Relaxed structures from a DFT study of the gas-phase reaction MoO2Br2 + Si(NH2)3 → MoO2Br + SiBr(NH2)3; second reactant: a molecular model of a K centre, surface modeled: silicon nitride

They can include metastable forms and fragments. Learned potentials proposed many of the starting structures.

The products' complex (2 Br, 6 H, 1 Mo, 3 N, 2 O and 1 Si atoms, doublet), relaxed in ωB97X-D3(BJ):
15
pbc="F F F"
Mo 0.258 2.026 0.303
Br -1.6 -2.689 -0.789
Br -1.591 3.317 1.301
O 1.385 1.364 1.382
O 0.762 2.485 -1.247
N -1.104 0.401 -0.103
H -1.804 0.354 0.636
H -1.609 0.627 -0.959
Si -0.143 -1.115 -0.244
N 0.487 -1.577 1.241
H 0.092 -2.312 1.802
H 1.17 -1 1.711
N 0.958 -0.726 -1.451
H 1.016 0.181 -1.891
H 1.723 -1.335 -1.693

An intermediate (2 Br, 6 H, 1 Mo, 3 N, 2 O and 1 Si atoms, doublet), relaxed in ωB97X-D3(BJ):
15
pbc="F F F"
Mo 1.78 -1.039 -1.391
Br -0.651 -0.357 -1.821
Br 1.828 -2.581 -3.293
O 2.803 0.287 -1.584
O 1.765 -1.812 0.122
N -2.161 1.351 0.47
H -2.116 2.343 0.639
H -3.05 1.048 0.106
Si -0.756 0.424 0.438
N -0.81 -0.948 1.394
H -0.097 -1.662 1.328
H -1.632 -1.212 1.91
N 0.663 1.312 0.601
H 1.384 0.965 1.218
H 1.048 1.882 -0.137

The reactants' complex (2 Br, 6 H, 1 Mo, 3 N, 2 O and 1 Si atoms, doublet), relaxed in ωB97X-D3(BJ):
15
pbc="F F F"
Mo 1.877 0.166 -0.028
Br 0.917 1.928 1.452
Br 1.598 -1.809 -1.578
O 2.773 1.128 -1.049
O 2.949 -0.532 1.038
N -0.181 0.661 -1.217
H -0.456 1.619 -1.029
H 0.005 0.522 -2.203
Si -1.099 -0.603 -0.386
N -2.444 0.172 0.345
H -3.062 0.75 -0.205
H -2.946 -0.278 1.097
N 0.002 -1.044 0.927
H 0.277 -2.016 0.992
H -0.21 -0.663 1.844
